Relaxed crystal structures

TiMoOs2 (Fm-3m), relaxed in r2SCAN:
{"group": "Fm-3m", "cell": {"a": 6.188}, "sites": [["Ti", "4a", 0, 0, 0], ["Mo", "4b", 0.5, 0.5, 0.5], ["Os", "8c", 0.25, 0.25, 0.25]]}

MoOs (Pm-3m), relaxed in r2SCAN:
{"group": "Pm-3m", "cell": {"a": 3.108}, "sites": [["Mo", "1a", 0, 0, 0], ["Os", "1b", 0.5, 0.5, 0.5]]}

MoOs2Ir (Cmcm), relaxed in r2SCAN:
{"group": "Cmcm", "cell": {"a": 5.522, "b": 9.527, "c": 4.367}, "sites": [["Mo", "4c", 0, 0.337, 0.25], ["Ir", "4c", 0, 0.8339, 0.25], ["Os", "8g", 0.2534, 0.0803, 0.25]]}

MoOs2Ir (Cmcm), relaxed in PBE:
{"group": "Cmcm", "cell": {"a": 5.55, "b": 9.583, "c": 4.394}, "sites": [["Mo", "4c", 0, 0.3368, 0.25], ["Ir", "4c", 0, 0.8337, 0.25], ["Os", "8g", 0.2531, 0.0802, 0.25]]}

MoReOs2 (Cmcm), relaxed in r2SCAN:
{"group": "Cmcm", "cell": {"a": 5.529, "b": 9.561, "c": 4.405}, "sites": [["Mo", "4c", 0, 0.3344, 0.25], ["Re", "4c", 0, 0.8345, 0.25], ["Os", "8g", 0.2486, 0.0856, 0.25]]}

MoCoOs2 (Cmcm), relaxed in r2SCAN:
{"group": "Cmcm", "cell": {"a": 5.383, "b": 9.256, "c": 4.292}, "sites": [["Mo", "4c", 0, 0.3309, 0.25], ["Co", "4c", 0, 0.8352, 0.25], ["Os", "8g", 0.2455, 0.0827, 0.25]]}
